Relaxed structures: Pmn21 Cu2MgSiS4(010) on P42/nmc ZrO2(101)

2 cells of Cu2MgSiS4(010) on 4 of ZrO2(101), with [100] along [1-1-1]; the film is strained by +1.7% and −3.2% in the plane and +1.1% along its normal. The learned potential PET-MAD placed the film on the substrate, for up to three pairs of terminations. DFT then relaxed up to 6 Å on each side of the interface, with the rest of the substrate held and the rest of the film rigid, and the same atoms of each slab alone.

The interface (24 Cu, 12 Mg, 112 O, 48 S, 12 Si and 56 Zr atoms), relaxed in r2SCAN+rVV10:
264
Lattice="3.5958 6.3232 0 -10.7875 6.3232 0 0 0 51.84" pbc="T T F"
O -9.009 5.756 6.644
O -5.413 5.756 6.644
O -1.818 5.756 6.644
O 1.778 5.756 6.644
O -3.594 2.259 6.859
O 0.002 2.259 6.859
O -7.19 8.582 6.859
O -3.594 8.582 6.859
Zr -1.803 1.315 7.473
Zr -8.994 7.638 7.473
Zr -5.399 7.638 7.473
Zr -1.803 7.638 7.473
Zr -7.173 4.576 7.59
Zr -3.577 4.576 7.59
Zr 0.019 4.576 7.59
Zr -7.173 10.899 7.59
O -5.387 3.701 8.162
O -1.791 3.701 8.162
O 1.805 3.701 8.162
O -5.387 10.024 8.162
O -0.009 0.112 8.421
O -7.2 6.436 8.421
O -3.604 6.436 8.421
O -0.009 6.436 8.421
O -1.803 1.536 9.557
O -8.995 7.86 9.557
O -5.399 7.86 9.557
O -1.803 7.86 9.557
O -7.187 4.298 9.825
O -3.591 4.298 9.825
O 0.005 4.298 9.825
O -7.187 10.621 9.825
Zr -5.392 3.415 10.418
Zr -1.796 3.415 10.418
Zr 1.799 3.415 10.418
Zr -5.392 9.738 10.418
Zr 0.002 0.289 10.472
Zr -7.19 6.612 10.472
Zr -3.594 6.612 10.472
Zr 0.002 6.612 10.472
O -8.988 5.743 11.044
O -5.393 5.743 11.044
O -1.797 5.743 11.044
O 1.799 5.743 11.044
O -3.597 2.171 11.324
O -0.001 2.171 11.324
O -7.193 8.495 11.324
O -3.597 8.495 11.324
O -5.394 3.611 12.507
O -1.798 3.611 12.507
O 1.798 3.611 12.507
O -5.394 9.934 12.507
O 0 0.022 12.802
O -7.192 6.346 12.802
O -3.596 6.346 12.802
O 0 6.346 12.802
Zr -3.596 2.328 13.394
Zr 0 2.328 13.394
Zr -8.99 5.489 13.394
Zr -5.394 5.489 13.394
Zr -1.798 5.489 13.394
Zr 1.798 5.489 13.394
Zr -7.192 8.651 13.394
Zr -3.596 8.651 13.394
O -1.798 1.471 13.986
O -8.99 7.795 13.986
O -5.394 7.795 13.986
O -1.798 7.795 13.986
O -3.596 4.206 14.281
O 0 4.206 14.281
O -7.192 10.53 14.281
O -3.596 10.53 14.281
O -8.99 5.655 15.465
O -5.394 5.655 15.465
O -1.798 5.655 15.465
O 1.798 5.655 15.465
O 0 2.067 15.76
O -7.192 8.39 15.76
O -3.596 8.39 15.76
O 0 8.39 15.76
Zr -1.798 1.211 16.352
Zr -7.192 4.372 16.352
Zr -3.596 4.372 16.352
Zr 0 4.372 16.352
Zr -8.99 7.534 16.352
Zr -5.394 7.534 16.352
Zr -1.798 7.534 16.352
Zr -7.192 10.696 16.352
O -5.394 3.516 16.944
O -1.798 3.516 16.944
O 1.798 3.516 16.944
O -5.394 9.839 16.944
O -7.192 6.251 17.239
O -3.596 6.251 17.239
O 0 6.251 17.239
O -7.192 12.575 17.239
O -1.798 1.377 18.423
O -8.99 7.7 18.423
O -5.394 7.7 18.423
O -1.798 7.7 18.423
O -3.596 4.112 18.718
O 0 4.112 18.718
O -7.192 10.435 18.718
O -3.596 10.435 18.718
Zr 0 0.094 19.31
Zr -5.394 3.256 19.31
Zr -1.798 3.256 19.31
Zr 1.798 3.256 19.31
Zr -7.192 6.417 19.31
Zr -3.596 6.417 19.31
Zr 0 6.417 19.31
Zr -5.394 9.579 19.31
O -8.99 5.561 19.902
O -5.394 5.561 19.902
O -1.798 5.561 19.902
O 1.798 5.561 19.902
O 0 1.973 20.197
O -7.192 8.296 20.197
O -3.596 8.296 20.197
O 0 8.296 20.197
O -5.388 3.416 21.366
O -1.787 3.411 21.403
O 1.816 3.422 21.376
O -5.364 9.74 21.394
O -3.598 6.173 21.647
O -0.013 6.149 21.67
O -7.206 6.16 21.675
O -7.198 12.493 21.675
Zr -9.007 5.304 22.212
Zr -1.826 5.31 22.19
Zr -0.026 2.146 22.297
Zr -3.63 2.173 22.261
Zr -5.411 5.314 22.311
Zr 1.787 5.296 22.297
Zr -7.198 8.464 22.277
Zr -3.612 8.484 22.276
O -5.39 7.587 22.828
O -1.838 1.267 22.85
O -9.011 7.617 22.888
O -1.819 7.597 22.901
O -3.668 4.083 23.102
O -7.183 10.366 23.136
O 0.111 4.01 23.198
O -3.465 10.322 23.193
O -8.848 5.441 24.233
O -1.787 5.398 24.22
O -5.408 5.539 24.431
O 1.898 5.498 24.398
O -7.18 8.168 24.53
O -0.02 8.299 24.504
O -0.06 1.803 24.602
O -3.63 8.186 24.644
Zr -9.026 7.3 25.113
Zr -1.812 7.282 25.101
Zr -3.575 4.242 25.159
Zr 1.654 7.427 25.183
Zr -7.189 10.556 25.189
Zr -7.227 4.264 25.285
Zr -0.044 4.268 25.262
Zr -5.444 7.453 25.258
O -5.435 9.637 25.713
O 1.836 3.226 25.835
O -5.323 3.297 25.848
O -1.819 3.296 25.773
O -0.091 6.211 25.889
O -3.3 6.028 26.105
O -6.825 12.332 26.122
O -7.354 6.187 26.221
Cu -5.041 3.021 27.852
Cu -8.865 9.254 27.894
S 1.81 7.237 27.959
S -5.222 7.403 27.972
S 0.054 4.22 28.074
Cu -3.359 6.144 28.128
S -3.551 10.174 28.083
Cu -7.011 12.442 28.127
Mg -7.253 6.194 28.27
S -1.544 7.281 28.741
S -7.03 10.291 28.768
Si 0.246 6.142 28.92
Si -5.175 9.251 29.013
Mg -1.615 2.961 29.25
S -3.658 4.21 29.162
S -9.127 7.42 29.155
Mg -2.558 7.738 30.947
S -6.212 5.671 31.019
S 0.77 5.861 30.965
S -4.684 8.958 31.043
Mg -7.914 10.902 30.977
Si -4.392 4.604 31.161
Si -9.67 7.733 31.229
S -0.717 2.489 31.404
Cu -7.904 4.643 32.124
Cu -0.79 4.66 32.14
Cu -6.209 7.637 32.145
S -4.516 2.729 32.204
S -2.835 5.658 32.203
S -9.839 5.857 32.218
Cu 0.97 7.801 32.157
S -8.157 8.817 32.243
S 0.017 4.293 34.273
S 1.7 7.223 34.268
S -5.377 7.454 34.273
S -3.694 10.384 34.268
Cu -3.483 6.172 34.368
Cu -8.876 9.334 34.368
Cu -1.637 9.359 34.366
Cu -7.031 12.52 34.366
S -1.664 7.241 35.236
S -7.058 10.403 35.236
Si 0.179 6.151 35.314
Si -5.214 9.313 35.314
Mg -1.627 2.986 35.503
Mg -7.021 6.147 35.503
S -3.733 4.247 35.602
S -9.126 7.409 35.602
S 0.762 5.825 37.346
S -4.631 8.987 37.346
Mg -2.525 7.728 37.449
Mg -7.919 10.89 37.449
Si -4.315 4.57 37.635
Si -9.709 7.731 37.635
S -0.763 2.497 37.716
S -6.157 5.659 37.716
Cu -0.741 4.62 38.584
Cu 1.014 7.747 38.582
Cu -6.135 7.782 38.584
Cu -4.38 10.908 38.582
S -4.472 2.711 38.676
S -2.796 5.642 38.683
S -9.866 5.872 38.676
S -8.19 8.803 38.683
S 0.02 4.265 40.714
S 1.721 7.239 40.707
S -5.374 7.426 40.714
S -3.673 10.401 40.707
Cu -3.493 6.134 40.838
Cu -8.887 9.296 40.838
Cu -1.632 9.376 40.829
Cu -7.026 12.537 40.829
S -1.647 7.229 41.634
S -7.041 10.391 41.634
Si 0.195 6.143 41.713
Si -5.199 9.305 41.713
Mg -1.622 2.985 42.011
Mg -7.016 6.146 42.011
S -3.746 4.244 42.088
S -9.139 7.405 42.088
S 0.801 5.8 43.739
S -4.592 8.962 43.739
Mg -2.446 7.69 43.894
Mg -7.839 10.851 43.894
Si -4.295 4.563 44.16
Si -9.689 7.724 44.16
S -0.773 2.496 44.292
S -6.167 5.657 44.292
Cu -0.992 4.712 44.483
Cu -6.386 7.873 44.483
Cu 0.79 7.9 44.48
Cu -4.604 11.062 44.48
S -4.526 2.734 45.21
S -2.83 5.679 45.208
S -9.919 5.896 45.21
S -8.224 8.841 45.208

The strained slab of Pmn21 Cu2MgSiS4(010) alone (24 Cu, 12 Mg, 48 S and 12 Si atoms), relaxed in r2SCAN+rVV10:
96
Lattice="3.5958 6.3232 0 -10.7875 6.3232 0 0 0 30.72" pbc="T T F"
S -0.047 4.313 6.625
S 1.658 7.273 6.627
S -5.441 7.475 6.625
S -3.736 10.434 6.627
Cu 1.699 3.159 7.316
Cu -3.695 6.321 7.316
Cu 3.506 6.285 7.316
Cu -1.887 9.446 7.316
S -1.682 7.245 7.545
S -7.076 10.406 7.545
Si 0.198 6.144 7.674
Si -5.195 9.306 7.674
Mg -1.565 2.956 7.941
Mg -6.959 6.118 7.941
S -3.705 4.226 8.081
S -9.098 7.388 8.081
S 0.732 5.836 9.745
S -4.662 8.998 9.745
Mg -2.538 7.737 9.819
Mg -7.931 10.899 9.819
Si -4.308 4.569 10.115
Si -9.702 7.731 10.115
S -0.757 2.49 10.186
S -6.151 5.652 10.186
Cu -0.754 4.635 11.007
Cu 0.994 7.73 11.007
Cu -6.147 7.797 11.007
Cu -4.4 10.892 11.007
S -4.485 2.692 11.115
S -2.786 5.668 11.123
S -9.879 5.854 11.115
S -8.18 8.829 11.123
S 0.007 4.293 13.159
S 1.69 7.224 13.153
S -5.386 7.455 13.159
S -3.704 10.385 13.153
Cu -3.492 6.173 13.254
Cu -8.886 9.335 13.254
Cu -1.647 9.36 13.251
Cu -7.041 12.521 13.251
S -1.674 7.242 14.121
S -7.067 10.404 14.121
Si 0.169 6.152 14.2
Si -5.224 9.314 14.2
Mg -1.637 2.986 14.389
Mg -7.031 6.148 14.389
S -3.742 4.248 14.487
S -9.136 7.41 14.487
S 0.753 5.826 16.231
S -4.641 8.988 16.231
Mg -2.535 7.729 16.335
Mg -7.929 10.891 16.335
Si -4.324 4.571 16.52
Si -9.718 7.732 16.52
S -0.773 2.498 16.602
S -6.167 5.66 16.602
Cu -0.751 4.621 17.469
Cu 1.004 7.748 17.467
Cu -6.144 7.783 17.469
Cu -4.389 10.909 17.467
S -4.482 2.712 17.561
S -2.806 5.643 17.569
S -9.876 5.873 17.561
S -8.2 8.805 17.569
S 0.01 4.266 19.599
S 1.711 7.24 19.592
S -5.384 7.427 19.599
S -3.683 10.402 19.592
Cu -3.503 6.135 19.724
Cu -8.897 9.297 19.724
Cu -1.642 9.377 19.715
Cu -7.036 12.538 19.715
S -1.657 7.23 20.52
S -7.051 10.392 20.52
Si 0.185 6.144 20.598
Si -5.209 9.306 20.598
Mg -1.632 2.986 20.896
Mg -7.026 6.147 20.896
S -3.756 4.245 20.974
S -9.149 7.406 20.974
S 0.792 5.801 22.625
S -4.602 8.963 22.625
Mg -2.456 7.691 22.78
Mg -7.849 10.852 22.78
Si -4.305 4.564 23.046
Si -9.698 7.725 23.046
S -0.783 2.497 23.178
S -6.177 5.658 23.178
Cu -1.002 4.713 23.369
Cu -6.396 7.874 23.369
Cu 0.78 7.901 23.365
Cu -4.614 11.062 23.365
S -4.535 2.735 24.095
S -2.84 5.681 24.093
S -9.929 5.897 24.095
S -8.234 8.842 24.093
